Relaxed structures from a DFT study of a free-standing (001) film of 2 cation layers cut from monoclinic (P21/c) ZrO2; in-plane lattice relaxed, with areas as cut, bare

They can include metastable forms, forms that only their symmetry keeps from distorting, and reference structures, such as a clean host or a free molecule. Many lattices were held, and may come from another functional. Learned potentials proposed many of the starting structures, and made any amorphous part.

A film (8 O and 4 Zr atoms), relaxed in r2SCAN+rVV10 with the lattice free:
12
Lattice="5.1121 -0.4542 0 -0.4634 5.1127 0 0 0 18.5" pbc="T T F"
O 3.835 0.852 6.975
O 1.047 3.636 6.976
Zr -0.115 2.471 8.042
Zr 2.21 4.801 8.042
O 1.278 1.079 8.771
O 3.603 3.408 8.77
O 3.834 0.852 9.729
O 1.047 3.635 9.73
Zr 2.441 2.244 10.458
Zr -0.347 5.027 10.458
O 1.278 1.079 11.525
O 3.602 3.409 11.524
